Relaxed structures: I4/mmm Rb2HgO2(101) on C2/c BiVO4(110)

3 cells of Rb2HgO2(101) on 3 of BiVO4(110), with [13-1] along [1-1-2]; the film is strained by +3.3% and +3.1% in the plane and −2.5% along its normal. The learned potential PET-MAD placed the film on the substrate, for up to three pairs of terminations. DFT then relaxed up to 6 Å on each side of the interface, with the rest of the substrate held and the rest of the film rigid, and the same atoms of each slab alone.

The interface (24 Bi, 15 Hg, 126 O, 30 Rb and 24 V atoms), relaxed in r2SCAN+rVV10:
219
Lattice="-7.6648 6.323 0 -7.6664 -6.323 0 0 0 50.4" pbc="T T F"
O -9.778 -2.325 6.651
O -4.667 -2.325 6.651
O -7.222 3.998 6.651
Bi -6.342 -4.201 6.885
Bi -8.897 2.122 6.885
Bi -3.786 2.122 6.885
O -13.42 -0.037 7.064
O -8.31 -0.037 7.064
O -3.199 -0.037 7.064
O -8.209 -5.301 7.527
O -10.763 1.022 7.527
O -5.652 1.022 7.527
V -8.828 -1.511 7.727
V -3.718 -1.511 7.727
V -6.272 4.812 7.727
O -7.395 -2.547 8.022
O -9.949 3.776 8.022
O -4.839 3.776 8.022
O -5.26 -4.105 8.736
O -7.814 2.218 8.736
O -2.704 2.218 8.736
V -8.96 -5.154 9.027
V -11.514 1.169 9.027
V -6.404 1.169 9.027
O -9.644 -1.286 9.265
O -4.534 -1.286 9.265
O -7.088 5.037 9.265
O -12.183 -0.229 9.794
O -7.072 -0.229 9.794
O -1.962 -0.229 9.794
O -7.771 -4.564 10.061
Bi -11.449 -2.432 10.122
Bi -6.339 -2.432 10.122
O -10.325 1.76 10.061
O -5.215 1.76 10.061
Bi -8.893 3.891 10.122
Bi -14.027 0.146 11.372
Bi -8.916 0.146 11.372
Bi -3.806 0.146 11.372
O -10.191 -4.097 11.487
O -5.08 -4.097 11.487
O -7.635 2.226 11.487
O -8.228 -2.155 11.715
O -3.117 -2.155 11.715
O -5.672 4.168 11.715
O -10.783 -1.178 12.147
O -5.672 -1.178 12.147
O -8.227 5.145 12.147
V -8.941 -3.512 12.504
V -11.495 2.811 12.504
V -6.385 2.811 12.504
O -7.664 -4.643 12.795
O -10.218 1.681 12.795
O -5.108 1.681 12.795
O -12.773 0.281 13.391
O -7.663 0.281 13.391
O -2.552 0.281 13.391
V -11.496 -0.85 13.682
V -6.385 -0.85 13.682
V -1.275 -0.85 13.682
O -9.654 -3.183 14.039
O -4.543 -3.183 14.039
O -7.098 3.14 14.039
O -12.209 -2.207 14.471
O -7.099 -2.207 14.471
O -9.653 4.116 14.471
O -10.219 -0.305 14.715
O -5.108 -0.305 14.715
O -7.663 6.018 14.715
Bi -6.386 -4.543 14.846
Bi -8.941 1.78 14.846
Bi -3.83 1.78 14.846
Bi -8.941 -1.89 16.02
Bi -3.831 -1.89 16.02
Bi -6.385 4.433 16.02
O -12.774 0.195 16.152
O -7.663 0.195 16.152
O -2.553 0.195 16.152
O -8.229 -4.226 16.395
O -10.784 2.097 16.395
O -5.673 2.097 16.395
O -10.784 -3.249 16.827
O -5.674 -3.249 16.827
O -8.228 3.074 16.827
V -11.497 0.74 17.184
V -6.386 0.74 17.184
V -1.276 0.74 17.184
O -10.22 -0.391 17.475
O -5.109 -0.391 17.475
O -7.664 5.932 17.475
O -12.775 -1.79 18.071
O -7.664 -1.79 18.071
O -2.554 -1.79 18.071
V -11.498 -2.921 18.362
V -6.387 -2.921 18.362
V -8.941 3.402 18.362
O -12.21 1.069 18.719
O -7.099 1.069 18.719
O -1.989 1.069 18.719
O -7.073 -4.284 19.139
O -9.622 2.027 19.131
O -4.503 2.038 19.161
O -10.253 -2.321 19.373
O -5.143 -2.338 19.401
O -7.661 3.964 19.354
Bi -14.086 -0.297 19.512
Bi -8.952 -0.304 19.488
Bi -3.851 -0.289 19.5
Bi -8.977 -4.066 20.716
Bi -11.51 2.323 20.68
Bi -6.444 2.326 20.744
O -2.491 -1.862 20.827
O -12.772 -1.809 20.9
O -7.635 -1.843 20.903
O -10.746 0.094 21.062
O -5.687 0.114 21.067
O -0.533 0.082 21.088
O -13.264 1.093 21.576
O -8.221 1.16 21.611
O -3.041 1.062 21.664
V -11.477 -1.26 21.843
V -6.363 -1.26 21.863
V -8.944 5.019 21.885
O -10.218 -2.423 22.06
O -4.957 -2.332 22.107
O -7.666 3.912 22.056
O -7.894 -4 22.775
O -10.536 2.394 22.849
O -5.251 2.392 22.844
V -6.462 -4.972 23.067
V -9.078 1.412 23.109
V -3.852 1.37 23.175
O -2.001 -1.224 23.448
O -6.976 -1.072 23.415
O -12.068 -1.084 23.454
O -9.521 -0.068 23.826
O -14.647 -0.066 23.888
O -4.422 -0.058 23.874
Bi -9.009 -2.256 23.955
Bi -3.945 -2.275 23.97
Bi -6.173 4.133 24.042
O -5.584 -4.075 24.158
O -8.143 2.204 24.23
O -2.873 2.196 24.287
Rb -7.476 0.211 25.942
Rb -7.788 -4.759 26.094
O -5.608 4.031 26.245
Rb -8.664 4.118 26.224
O -9.28 -2.161 26.317
Hg -11.275 -2.223 26.363
O -5.264 -0.177 27.373
O -12.987 1.852 27.391
Hg -3.349 -0.082 27.611
Hg -11.055 1.896 27.571
O -9.094 1.976 27.923
O -1.395 -0.06 27.984
Rb -6.447 -2.303 28.549
Rb -14.027 -0.303 28.613
Rb -6.394 2.009 28.568
Rb -9.393 -0.006 29.944
Rb -9.386 -4.392 29.962
Rb -9.413 4.103 29.962
O -6.668 3.911 30.634
O -6.692 -4.526 30.677
O -6.692 -0.29 30.669
Hg -12.443 -2.27 31.147
Hg -4.777 -0.163 31.147
Hg -12.442 1.945 31.147
O -10.566 -2.001 31.725
O -2.9 0.107 31.725
O -10.566 2.215 31.725
Rb -7.736 -2.339 32.391
Rb -7.735 1.877 32.391
Rb -7.735 6.092 32.391
Rb -2.983 -2.188 33.733
Rb -10.648 -0.081 33.733
Rb -2.983 2.027 33.733
O -7.819 -4.634 34.399
O -7.819 -0.418 34.399
O -7.818 3.797 34.399
Hg -5.941 -4.378 34.978
Hg -5.94 -0.163 34.978
Hg -5.94 4.053 34.978
O -11.73 -2.001 35.556
O -4.064 0.107 35.556
O -11.729 2.215 35.556
Rb -8.899 -2.339 36.222
Rb -1.234 -0.231 36.222
Rb -8.899 1.877 36.222
Rb -4.147 -2.188 37.563
Rb -11.812 -0.081 37.563
Rb -4.146 2.027 37.563
O -8.983 -4.634 38.23
O -8.982 -0.419 38.23
O -8.982 3.797 38.23
Hg -7.104 -4.378 38.809
Hg -7.104 -0.163 38.809
Hg -7.103 4.053 38.809
O -5.194 -4.238 39.312
O -5.194 -0.023 39.312
O -5.193 4.192 39.312
Rb -10.146 -2.286 40.11
Rb -2.48 -0.178 40.11
Rb -10.146 1.929 40.11
Rb -5.553 -2.207 41.308
Rb -13.219 -0.1 41.308
Rb -5.553 2.008 41.308
O -2.784 -2.263 42.322
O -10.45 -0.155 42.322
O -2.784 1.952 42.322
Hg -8.482 -4.349 42.664
Hg -8.481 -0.133 42.664
Hg -8.48 4.082 42.664
O -6.547 -4.312 42.911
O -6.546 -0.097 42.911
O -6.545 4.119 42.911
Rb -11.651 -2.263 43.759
Rb -3.985 -0.155 43.759
Rb -11.651 1.953 43.759

The strained slab of I4/mmm Rb2HgO2(101) alone (15 Hg, 30 O and 30 Rb atoms), relaxed in r2SCAN+rVV10:
75
Lattice="-7.6648 6.323 0 -7.6664 -6.323 0 0 0 30.72" pbc="T T F"
Rb -7.927 -4.382 6.626
Rb -7.927 -0.166 6.624
Rb -7.927 4.049 6.624
O -5.375 -0.206 7.45
O -5.375 4.01 7.449
O -5.375 -4.421 7.451
Hg -11.106 -2.285 7.7
Hg -3.439 -0.177 7.7
Hg -11.104 1.93 7.7
O -9.132 -2.26 8.011
O -1.466 -0.153 8.012
O -9.131 1.954 8.011
Rb -6.355 -2.311 9.038
Rb -14.021 -0.203 9.037
Rb -6.355 1.904 9.037
Rb -9.433 -4.342 10.234
Rb -9.431 -0.129 10.232
Rb -9.431 4.088 10.234
O -6.711 -4.497 11.033
O -6.71 -0.282 11.033
O -6.71 3.933 11.033
Hg -12.47 -2.255 11.531
Hg -4.804 -0.147 11.531
Hg -12.469 1.961 11.531
O -10.593 -1.985 12.109
O -2.928 0.123 12.109
O -10.593 2.23 12.109
Rb -7.763 -2.323 12.775
Rb -7.763 1.892 12.775
Rb -7.762 6.108 12.775
Rb -3.01 -2.172 14.116
Rb -10.676 -0.065 14.116
Rb -3.01 2.043 14.116
O -7.847 -4.618 14.783
O -7.846 -0.403 14.783
O -7.845 3.813 14.783
Hg -5.968 -4.362 15.362
Hg -5.968 -0.147 15.362
Hg -5.967 4.069 15.362
O -11.757 -1.985 15.94
O -4.091 0.123 15.94
O -11.756 2.23 15.94
Rb -8.927 -2.323 16.606
Rb -1.261 -0.215 16.606
Rb -8.926 1.892 16.606
Rb -4.174 -2.172 17.947
Rb -11.839 -0.065 17.947
Rb -4.173 2.043 17.947
O -9.01 -4.618 18.614
O -9.009 -0.403 18.614
O -9.009 3.813 18.614
Hg -7.132 -4.362 19.192
Hg -7.131 -0.147 19.192
Hg -7.13 4.069 19.192
O -5.222 -4.223 19.696
O -5.221 -0.007 19.696
O -5.221 4.208 19.696
Rb -10.173 -2.271 20.494
Rb -2.508 -0.163 20.494
Rb -10.173 1.945 20.494
Rb -5.581 -2.192 21.692
Rb -13.246 -0.084 21.692
Rb -5.58 2.024 21.692
O -2.811 -2.247 22.706
O -10.477 -0.139 22.706
O -2.811 1.968 22.706
Hg -8.509 -4.333 23.048
Hg -8.508 -0.118 23.048
Hg -8.508 4.098 23.048
O -6.574 -4.296 23.295
O -6.573 -0.081 23.295
O -6.573 4.134 23.295
Rb -11.679 -2.247 24.143
Rb -4.013 -0.139 24.143
Rb -11.678 1.968 24.143
